Relaxed structures: amorphous Sn0.8Si0.2O2 on 4H-SiC

The learned potential PET-MAD made the insulator by melting and quenching. DFT then relaxed each cell, the stacks only partly.

A periodic stack with two interfaces, and hydrogen caps where the channel is cut (C120H24O82Si127Sn28), relaxed in r2SCAN:
381
Lattice="9.2284 5.328 0 -9.2284 5.328 0 0 0 44.9213" pbc="T T T"
Si -1.521 2.655 0.016
Si -6.128 5.294 0.022
Si 3.06 5.336 0.006
Si 4.622 7.982 0.024
Si 0.018 10.633 0.003
Si 0.039 5.29 0.154
C 4.638 4.445 0.536
C -0.004 1.757 0.63
C -4.579 4.435 0.614
C -6.152 7.079 0.616
C -3.088 7.108 0.562
C 0.013 7.101 0.604
C 6.17 7.087 0.591
C -1.523 9.747 0.601
C 1.552 9.745 0.625
C -1.529 4.425 0.65
C 1.568 4.392 0.669
C 3.089 7.105 0.653
Si 0 1.773 2.514
Si -4.608 4.443 2.51
Si -1.541 4.434 2.532
Si 1.548 4.424 2.534
Si 4.622 4.442 2.477
Si -6.152 7.1 2.505
Si -3.082 7.106 2.484
Si 0.003 7.111 2.511
Si 3.077 7.106 2.522
Si 6.156 7.095 2.504
Si -1.538 9.763 2.5
Si 1.54 9.761 2.513
C -1.538 0.888 3.142
C 1.538 0.888 3.142
C -6.152 3.552 3.142
C -3.076 3.552 3.142
C 0 3.552 3.142
C 3.076 3.552 3.142
C 6.152 3.552 3.142
C -4.614 6.216 3.142
C -1.538 6.216 3.142
C 1.538 6.216 3.142
C 4.614 6.216 3.142
C 0 8.88 3.142
Si -1.538 0.888 5.036
Si 1.538 0.888 5.036
Si -6.152 3.552 5.036
Si -3.076 3.552 5.036
Si 0 3.552 5.036
Si 3.076 3.552 5.036
Si 6.152 3.552 5.036
Si -4.614 6.216 5.036
Si -1.538 6.216 5.036
Si 1.538 6.216 5.036
Si 4.614 6.216 5.036
Si 0 8.88 5.036
C -3.076 1.776 5.666
C 0 1.776 5.666
C 3.076 1.776 5.666
C -7.69 4.44 5.666
C -4.614 4.44 5.666
C -1.538 4.44 5.666
C 1.538 4.44 5.666
C 4.614 4.44 5.666
C 7.69 4.44 5.666
C -3.076 7.104 5.666
C 0 7.104 5.666
C 3.076 7.104 5.666
Si -3.076 1.776 7.554
Si 0 1.776 7.554
Si 3.076 1.776 7.554
Si -7.69 4.44 7.554
Si -4.614 4.44 7.554
Si -1.538 4.44 7.554
Si 1.538 4.44 7.554
Si 4.614 4.44 7.554
Si 7.69 4.44 7.554
Si -3.076 7.104 7.554
Si 0 7.104 7.554
Si 3.076 7.104 7.554
C 0 0 8.178
C -4.614 2.664 8.178
C -1.538 2.664 8.178
C 1.538 2.664 8.178
C 4.614 2.664 8.178
C -6.152 5.328 8.178
C -3.076 5.328 8.178
C 0 5.328 8.178
C 3.076 5.328 8.178
C 6.152 5.328 8.178
C -1.538 7.992 8.178
C 1.538 7.992 8.178
Si 0 0 10.071
Si -4.614 2.664 10.071
Si -1.538 2.664 10.071
Si 1.538 2.664 10.071
Si 4.614 2.664 10.071
Si -6.152 5.328 10.071
Si -3.076 5.328 10.071
Si 0 5.328 10.071
Si 3.076 5.328 10.071
Si 6.152 5.328 10.071
Si -1.538 7.992 10.071
Si 1.538 7.992 10.071
C -3.076 1.776 10.702
C 0 1.776 10.702
C 3.076 1.776 10.702
C -7.69 4.44 10.702
C -4.614 4.44 10.702
C -1.538 4.44 10.702
C 1.538 4.44 10.702
C 4.614 4.44 10.702
C 7.69 4.44 10.702
C -3.076 7.104 10.702
C 0 7.104 10.702
C 3.076 7.104 10.702
H -3.076 1.776 11.772
H 0 1.776 11.772
H 3.076 1.776 11.772
H -7.69 4.44 11.772
H -4.614 4.44 11.772
H -1.538 4.44 11.772
H 1.538 4.44 11.772
H 4.614 4.44 11.772
H 7.69 4.44 11.772
H -3.076 7.104 11.772
H 0 7.104 11.772
H 3.076 7.104 11.772
H -3.076 1.776 15.632
H 0 1.776 15.632
H 3.076 1.776 15.632
H -7.69 4.44 15.632
H -4.614 4.44 15.632
H -1.538 4.44 15.632
H 1.538 4.44 15.632
H 4.614 4.44 15.632
H 7.69 4.44 15.632
H -3.076 7.104 15.632
H 0 7.104 15.632
H 3.076 7.104 15.632
C -3.076 1.776 16.702
C 0 1.776 16.702
C 3.076 1.776 16.702
C -7.69 4.44 16.702
C -4.614 4.44 16.702
C -1.538 4.44 16.702
C 1.538 4.44 16.702
C 4.614 4.44 16.702
C 7.69 4.44 16.702
C -3.076 7.104 16.702
C 0 7.104 16.702
C 3.076 7.104 16.702
Si 0 0 17.333
Si -4.614 2.664 17.333
Si -1.538 2.664 17.333
Si 1.538 2.664 17.333
Si 4.614 2.664 17.333
Si -6.152 5.328 17.333
Si -3.076 5.328 17.333
Si 0 5.328 17.333
Si 3.076 5.328 17.333
Si 6.152 5.328 17.333
Si -1.538 7.992 17.333
Si 1.538 7.992 17.333
C 0 0 19.227
C -4.614 2.664 19.227
C -1.538 2.664 19.227
C 1.538 2.664 19.227
C 4.614 2.664 19.227
C -6.152 5.328 19.227
C -3.076 5.328 19.227
C 0 5.328 19.227
C 3.076 5.328 19.227
C 6.152 5.328 19.227
C -1.538 7.992 19.227
C 1.538 7.992 19.227
Si -3.076 1.776 19.85
Si 0 1.776 19.85
Si 3.076 1.776 19.85
Si -7.69 4.44 19.85
Si -4.614 4.44 19.85
Si -1.538 4.44 19.85
Si 1.538 4.44 19.85
Si 4.614 4.44 19.85
Si 7.69 4.44 19.85
Si -3.076 7.104 19.85
Si 0 7.104 19.85
Si 3.076 7.104 19.85
C -3.076 1.776 21.738
C 0 1.776 21.738
C 3.076 1.776 21.738
C -7.69 4.44 21.738
C -4.614 4.44 21.738
C -1.538 4.44 21.738
C 1.538 4.44 21.738
C 4.614 4.44 21.738
C 7.69 4.44 21.738
C -3.076 7.104 21.738
C 0 7.104 21.738
C 3.076 7.104 21.738
Si -1.538 0.888 22.369
Si 1.538 0.888 22.369
Si -6.152 3.552 22.369
Si -3.076 3.552 22.369
Si 0 3.552 22.369
Si 3.076 3.552 22.369
Si 6.152 3.552 22.369
Si -4.614 6.216 22.369
Si -1.538 6.216 22.369
Si 1.538 6.216 22.369
Si 4.614 6.216 22.369
Si 0 8.88 22.369
C -1.538 0.888 24.262
C 1.538 0.888 24.262
C -6.152 3.552 24.262
C -3.076 3.552 24.262
C 0 3.552 24.262
C 3.076 3.552 24.262
C 6.152 3.552 24.262
C -4.614 6.216 24.262
C -1.538 6.216 24.262
C 1.538 6.216 24.262
C 4.614 6.216 24.262
C 0 8.88 24.262
Si -3.068 1.782 24.896
Si -0.007 1.776 24.9
Si 3.078 1.781 24.871
Si -1.548 4.436 24.915
Si 1.533 4.444 24.886
Si 4.608 4.439 24.92
Si -4.61 4.452 24.9
Si -3.078 7.108 24.901
Si -0.002 7.107 24.909
Si 3.073 7.1 24.901
Si -1.539 9.762 24.883
Si 1.537 9.763 24.881
C 3.067 1.798 26.728
C -3.065 1.799 26.775
C -0.016 1.776 26.804
C -1.569 4.445 26.825
C 4.594 4.447 26.839
C -4.621 4.477 26.808
C 1.507 4.457 26.768
C -3.087 7.126 26.789
C -0.008 7.119 26.83
C 3.069 7.104 26.799
C -1.547 9.76 26.767
C 1.524 9.757 26.765
Si -4.608 2.677 27.34
Si 1.539 2.679 27.324
Si -0.037 5.33 27.404
Si -6.197 5.362 27.351
Si 6.155 5.353 27.387
Si -1.564 8.004 27.418
Si 1.55 8.001 27.441
Si -0.014 10.638 27.355
Si -1.545 2.675 27.529
Si 4.587 2.657 27.457
Si 3.038 5.325 27.456
Si -3.077 5.377 27.462
O -4.55 2.705 28.947
O 1.554 2.744 28.986
O 6.296 5.438 28.979
O -6.348 5.492 28.975
O -0.035 10.557 29.023
O -0.112 5.332 29.065
O 2.856 5.289 29.079
O -3.064 5.568 29.134
O -4.702 7.858 29.083
O 1.602 8.045 29.082
O -1.593 8.066 29.117
O -1.424 2.683 29.158
Sn 0.913 1.24 30.201
Sn -4.848 6.188 30.186
Sn 1.412 4.616 30.277
Sn 7.35 4.618 30.397
Si -4.633 2.871 30.514
Sn -1.465 6.57 30.57
Si 1.757 7.798 30.676
O -4.828 4.362 30.995
O 3.317 7.238 31.012
O 0.796 6.533 31.081
Sn -1.533 2.893 31.244
O 0.498 3.059 31.228
O -0.834 0.842 31.276
O -3.406 2.158 31.281
O 5.626 4.452 31.336
O -6.712 6.406 31.361
O 1.603 9.153 31.506
O -1.456 4.901 31.572
O -1.113 8.439 31.573
O -3.572 6.758 31.685
O 2.713 4.366 31.836
Sn 4.335 5.548 32.194
Sn -6.898 5.111 32.95
O -1.839 3.097 33.325
O -5.081 4.533 33.597
O 4.4 6.888 33.603
Sn -0.84 8.662 33.647
Sn 2.244 3.351 33.696
Sn -3.881 6.354 33.671
O -1.559 6.766 33.676
O -5.9 6.907 33.722
O 6.687 4.321 33.802
O 0.736 1.982 33.901
O 4.11 4.288 33.924
O 0.997 4.885 33.918
O 0.746 9.828 33.96
Sn -3.718 3.07 34.129
Sn -0.929 4.875 34.27
Si 5.48 4.037 34.791
O -2.942 4.903 34.785
Si -0.098 1.756 35.287
O -3.812 7.755 35.266
O -1.572 1.062 35.387
O -0.767 8.715 35.729
O -0.442 3.322 35.776
O -3.94 2.418 36.04
O 2.489 9.051 36.159
O 0.85 0.965 36.326
O 2.842 3.547 36.295
O 5.485 4.749 36.256
O -0.793 5.771 36.278
Sn 0.749 9.717 36.793
O 2.408 6.162 37.026
Sn 6.582 6.315 37.072
Sn 3.573 7.741 37.107
Sn -1.284 7.43 37.24
Sn 4.531 2.844 37.279
Si 2.395 4.62 37.477
Sn -0.807 4.195 37.572
O -5.464 6.538 37.987
O -2.04 2.671 38.133
O -2.911 8.067 38.05
O 0.311 8.192 38.058
O 1.022 4.221 38.232
O 7.963 5.322 38.242
O 4.934 6.604 38.324
O 3.656 4.311 38.541
O -5.201 3.765 38.56
O -2.143 5.251 38.619
O -8.048 5.259 38.811
Sn -3.3 3.761 39.408
Sn -6.075 5.473 39.466
Si -0.309 10.466 39.569
Sn 4.383 5.716 40.06
O -0.648 9.146 40.473
O 6.344 5.314 40.623
O -4.485 4.826 40.739
O -0.263 1.029 40.792
O -1.734 3.456 40.791
O 5.29 7.575 40.809
O 2.868 6.977 40.861
O -7.102 4.512 41.017
O -0.078 5.882 41.025
O -6.227 7.043 41.016
O -3.612 7.879 41.011
O 3.613 4.278 41.19
Si 4.126 2.803 41.619
Sn -2.169 1.605 41.719
Sn -2.167 9.029 41.709
Sn -5.607 3.445 41.879
Sn -1.37 4.843 42.139
Sn 1.526 6.193 42.147
Sn -7.724 6.113 42.19
O 4.379 2.676 43.232
O -2.928 5.302 43.24
O 6.457 5.371 43.159
O 1.679 7.934 43.225
O -1.501 7.954 43.224
O 1.485 2.492 43.257
O -4.544 2.647 43.314
O -1.518 2.779 43.257
O -6.157 5.191 43.295
O -9.187 5.306 43.286
O 2.898 5.404 43.328
O 0.118 5.19 43.435
Si 6.21 5.326 44.842
Si 1.533 2.62 44.892
Si 4.57 2.655 44.856
Si -3.041 5.324 44.889
Si -1.533 7.982 44.868
Si 1.572 7.979 44.898

A periodic stack with two interfaces, and hydrogen caps where the channel is cut (C120H24O82Si127Sn28), relaxed in r2SCAN:
381
Lattice="9.2284 5.328 0 -9.2284 5.328 0 0 0 47.8742" pbc="T T T"
Si -4.615 2.677 0.027
Si 3.093 5.307 0.005
Si 9.215 5.32 0.022
Si -4.601 7.991 0.044
C 0.019 1.776 0.619
C -4.635 4.436 0.623
C -1.557 4.423 0.604
C 1.543 4.423 0.6
C 4.633 4.431 0.647
C -6.15 7.065 0.578
C -3.088 7.082 0.649
C -0.028 7.063 0.562
C 3.07 7.079 0.629
C 6.161 7.094 0.626
C -1.55 9.739 0.628
C 1.524 9.741 0.641
Si -3.071 1.78 2.503
Si 0.005 1.785 2.497
Si -7.689 4.441 2.504
Si -4.619 4.447 2.499
Si -1.541 4.442 2.486
Si 1.536 4.443 2.49
Si 4.621 4.445 2.517
Si -6.155 7.095 2.486
Si -3.074 7.104 2.511
Si -0.007 7.099 2.47
Si 3.073 7.102 2.506
Si -1.542 9.764 2.502
C -1.538 0.888 3.142
C 1.538 0.888 3.142
C -6.152 3.552 3.142
C -3.076 3.552 3.142
C 0 3.552 3.142
C 3.076 3.552 3.142
C 6.152 3.552 3.142
C -4.614 6.216 3.142
C -1.538 6.216 3.142
C 1.538 6.216 3.142
C 4.614 6.216 3.142
C 0 8.88 3.142
Si -1.538 0.888 5.036
Si 1.538 0.888 5.036
Si -6.152 3.552 5.036
Si -3.076 3.552 5.036
Si 0 3.552 5.036
Si 3.076 3.552 5.036
Si 6.152 3.552 5.036
Si -4.614 6.216 5.036
Si -1.538 6.216 5.036
Si 1.538 6.216 5.036
Si 4.614 6.216 5.036
Si 0 8.88 5.036
C -3.076 1.776 5.666
C 0 1.776 5.666
C 3.076 1.776 5.666
C -7.69 4.44 5.666
C -4.614 4.44 5.666
C -1.538 4.44 5.666
C 1.538 4.44 5.666
C 4.614 4.44 5.666
C 7.69 4.44 5.666
C -3.076 7.104 5.666
C 0 7.104 5.666
C 3.076 7.104 5.666
Si -3.076 1.776 7.554
Si 0 1.776 7.554
Si 3.076 1.776 7.554
Si -7.69 4.44 7.554
Si -4.614 4.44 7.554
Si -1.538 4.44 7.554
Si 1.538 4.44 7.554
Si 4.614 4.44 7.554
Si 7.69 4.44 7.554
Si -3.076 7.104 7.554
Si 0 7.104 7.554
Si 3.076 7.104 7.554
C 0 0 8.178
C -4.614 2.664 8.178
C -1.538 2.664 8.178
C 1.538 2.664 8.178
C 4.614 2.664 8.178
C -6.152 5.328 8.178
C -3.076 5.328 8.178
C 0 5.328 8.178
C 3.076 5.328 8.178
C 6.152 5.328 8.178
C -1.538 7.992 8.178
C 1.538 7.992 8.178
Si 0 0 10.071
Si -4.614 2.664 10.071
Si -1.538 2.664 10.071
Si 1.538 2.664 10.071
Si 4.614 2.664 10.071
Si -6.152 5.328 10.071
Si -3.076 5.328 10.071
Si 0 5.328 10.071
Si 3.076 5.328 10.071
Si 6.152 5.328 10.071
Si -1.538 7.992 10.071
Si 1.538 7.992 10.071
C -3.076 1.776 10.702
C 0 1.776 10.702
C 3.076 1.776 10.702
C -7.69 4.44 10.702
C -4.614 4.44 10.702
C -1.538 4.44 10.702
C 1.538 4.44 10.702
C 4.614 4.44 10.702
C 7.69 4.44 10.702
C -3.076 7.104 10.702
C 0 7.104 10.702
C 3.076 7.104 10.702
H -3.076 1.776 11.772
H 0 1.776 11.772
H 3.076 1.776 11.772
H -7.69 4.44 11.772
H -4.614 4.44 11.772
H -1.538 4.44 11.772
H 1.538 4.44 11.772
H 4.614 4.44 11.772
H 7.69 4.44 11.772
H -3.076 7.104 11.772
H 0 7.104 11.772
H 3.076 7.104 11.772
H -3.076 1.776 15.632
H 0 1.776 15.632
H 3.076 1.776 15.632
H -7.69 4.44 15.632
H -4.614 4.44 15.632
H -1.538 4.44 15.632
H 1.538 4.44 15.632
H 4.614 4.44 15.632
H 7.69 4.44 15.632
H -3.076 7.104 15.632
H 0 7.104 15.632
H 3.076 7.104 15.632
C -3.076 1.776 16.702
C 0 1.776 16.702
C 3.076 1.776 16.702
C -7.69 4.44 16.702
C -4.614 4.44 16.702
C -1.538 4.44 16.702
C 1.538 4.44 16.702
C 4.614 4.44 16.702
C 7.69 4.44 16.702
C -3.076 7.104 16.702
C 0 7.104 16.702
C 3.076 7.104 16.702
Si 0 0 17.333
Si -4.614 2.664 17.333
Si -1.538 2.664 17.333
Si 1.538 2.664 17.333
Si 4.614 2.664 17.333
Si -6.152 5.328 17.333
Si -3.076 5.328 17.333
Si 0 5.328 17.333
Si 3.076 5.328 17.333
Si 6.152 5.328 17.333
Si -1.538 7.992 17.333
Si 1.538 7.992 17.333
C 0 0 19.227
C -4.614 2.664 19.227
C -1.538 2.664 19.227
C 1.538 2.664 19.227
C 4.614 2.664 19.227
C -6.152 5.328 19.227
C -3.076 5.328 19.227
C 0 5.328 19.227
C 3.076 5.328 19.227
C 6.152 5.328 19.227
C -1.538 7.992 19.227
C 1.538 7.992 19.227
Si -3.076 1.776 19.85
Si 0 1.776 19.85
Si 3.076 1.776 19.85
Si -7.69 4.44 19.85
Si -4.614 4.44 19.85
Si -1.538 4.44 19.85
Si 1.538 4.44 19.85
Si 4.614 4.44 19.85
Si 7.69 4.44 19.85
Si -3.076 7.104 19.85
Si 0 7.104 19.85
Si 3.076 7.104 19.85
C -3.076 1.776 21.738
C 0 1.776 21.738
C 3.076 1.776 21.738
C -7.69 4.44 21.738
C -4.614 4.44 21.738
C -1.538 4.44 21.738
C 1.538 4.44 21.738
C 4.614 4.44 21.738
C 7.69 4.44 21.738
C -3.076 7.104 21.738
C 0 7.104 21.738
C 3.076 7.104 21.738
Si -1.538 0.888 22.369
Si 1.538 0.888 22.369
Si -6.152 3.552 22.369
Si -3.076 3.552 22.369
Si 0 3.552 22.369
Si 3.076 3.552 22.369
Si 6.152 3.552 22.369
Si -4.614 6.216 22.369
Si -1.538 6.216 22.369
Si 1.538 6.216 22.369
Si 4.614 6.216 22.369
Si 0 8.88 22.369
C -1.538 0.888 24.262
C 1.538 0.888 24.262
C -6.152 3.552 24.262
C -3.076 3.552 24.262
C 0 3.552 24.262
C 3.076 3.552 24.262
C 6.152 3.552 24.262
C -4.614 6.216 24.262
C -1.538 6.216 24.262
C 1.538 6.216 24.262
C 4.614 6.216 24.262
C 0 8.88 24.262
Si -3.071 1.779 24.903
Si -0.004 1.776 24.893
Si -7.689 4.446 24.905
Si -4.625 4.449 24.935
Si -1.539 4.446 24.892
Si 1.543 4.448 24.885
Si 4.612 4.441 24.903
Si 7.696 4.446 24.913
Si -6.146 7.105 24.9
Si -3.073 7.1 24.91
Si -0.006 7.11 24.896
Si 3.082 7.113 24.894
C -3.056 1.789 26.799
C 0.003 1.779 26.771
C 3.088 1.788 26.78
C -1.537 4.448 26.762
C 4.615 4.444 26.786
C -7.694 4.454 26.786
C 1.55 4.469 26.758
C 7.705 4.458 26.813
C -3.069 7.09 26.784
C -0.01 7.121 26.772
C 3.092 7.13 26.767
C -4.645 4.461 26.869
Si 1.553 2.691 27.344
Si -4.598 2.67 27.43
Si -1.508 2.691 27.41
Si 6.156 5.334 27.405
Si -0.005 5.353 27.358
Si 3.086 5.366 27.4
Si -4.598 7.987 27.443
Si -1.55 8.002 27.447
Si 1.534 8.009 27.397
Si 0.019 0.018 27.451
Si -3.066 5.329 27.474
Si -6.209 5.381 27.492
O 1.525 2.653 28.955
O 0.043 5.33 29.005
O 3.069 5.543 29.032
O 1.504 8.008 29.003
O 0.148 0.088 29.103
O -4.429 2.564 29.091
O -1.441 2.799 29.073
O -3.023 5.2 29.085
O 6.098 5.28 29.055
O -6.482 5.53 29.126
O -4.534 7.933 29.052
O -1.619 8.041 29.058
Si -7.813 5.729 30.091
Sn 0.268 3.553 30.199
Sn -3.113 8.749 30.198
Sn -3.056 3.633 30.326
Sn 1.344 6.506 30.28
Sn 4.582 6.124 30.351
O 0.834 1.7 31.11
O 1.423 4.775 31.182
O 3.069 7.2 31.186
O 4.827 4.454 31.286
O -1.348 3.886 31.419
O -7.532 4.799 31.4
O 6.045 7.135 31.39
O -4.371 4.443 31.56
O 0.341 7.494 31.614
O -2.084 8.611 31.835
Sn -6.076 3.671 32.051
Si -0.946 7.715 32.537
O -1.694 6.321 32.944
Sn 0.651 1.609 33.148
O 0.659 3.612 33.336
Sn -1.256 4.51 33.372
O 8.193 5.875 33.358
Sn 6.333 6.681 33.419
O 4.437 6.301 33.554
O -0.402 8.504 33.838
O 3.186 8.629 33.948
O -2.42 3.122 34.111
O -7.155 6.058 34.158
O 1.936 6.418 34.49
Si 3.397 7.117 34.526
Sn 1.455 4.624 35.041
Sn -1.032 9.724 35.177
O -0.577 4.845 35.274
O 0.364 2.055 35.395
O 6.562 5.641 35.416
O 3.289 4.022 35.458
Si 1.5 0.877 35.724
O 4.091 7.185 35.999
O 0.611 10.243 36.134
O -1.698 8.294 36.349
Sn -0.805 3.3 36.709
O -6.647 6.686 36.814
Sn 5.114 5.812 36.938
O 1.131 4.045 37.053
Sn 3.029 3.259 37.279
O 5.164 3.694 37.309
Si -2.597 8.335 37.656
O 3.461 5.371 38.136
O -2.852 6.92 38.338
O 5.987 6.529 38.564
O -2.579 3.982 38.705
O -1.933 9.417 38.696
O 3.014 2.998 39.3
O -0.131 2.485 39.652
Sn -3.106 5.58 39.711
Sn -2.146 2.351 39.793
Sn 3.776 4.846 39.995
Si 7.116 4.282 40.273
O -4.845 5.846 40.52
Sn 1.508 2.695 40.66
O 5.518 4.022 40.77
O 7.209 5.846 40.869
O -1.088 8.651 40.999
O 2.1 4.59 41.149
O -1.84 5.543 41.191
O -2.74 3.12 41.521
O 4.084 6.212 41.474
O 2.303 1.724 42.076
O 0.875 7.001 42.331
Si -2.307 4.497 42.383
Sn 5.777 5.562 42.432
Sn -5.322 5.875 42.452
Sn 2.318 5.846 42.839
Sn -0.614 8.17 42.847
O -6.4 4.435 43.119
O -3.63 5.035 43.183
O -1.086 4.279 43.374
O 7.119 4.407 43.399
O -1.922 6.943 43.538
O 4.228 4.848 43.77
O 6.191 6.811 43.923
O -4.902 7.292 43.931
O -0.057 1.734 43.974
O 1.674 4.212 43.959
O 3.067 7.227 44.139
O 0.304 9.41 44.091
Sn 8.075 5.639 44.722
Sn 2.195 9.098 44.81
Sn 3.228 3.384 44.935
Sn -0.129 3.5 44.886
Sn -3.129 6.916 45.02
Sn 4.64 6.44 45.161
O -6.286 5.152 46.146
O -1.449 2.599 46.205
O 1.66 2.732 46.166
O -0.031 5.095 46.156
O 3.288 5.195 46.232
O -3.175 5.37 46.222
O 6.189 5.414 46.197
O 1.511 7.931 46.25
O -1.799 7.963 46.193
O -4.644 2.709 46.289
O 4.663 2.707 46.264
O -0.042 10.611 46.307
Si -1.529 2.662 47.819
Si 1.561 2.656 47.824
Si -6.189 5.276 47.76
Si -3.098 5.328 47.838
Si -0.016 5.285 47.756
Si -1.576 7.98 47.79
Si 1.517 7.98 47.846
Si 6.176 5.33 47.852
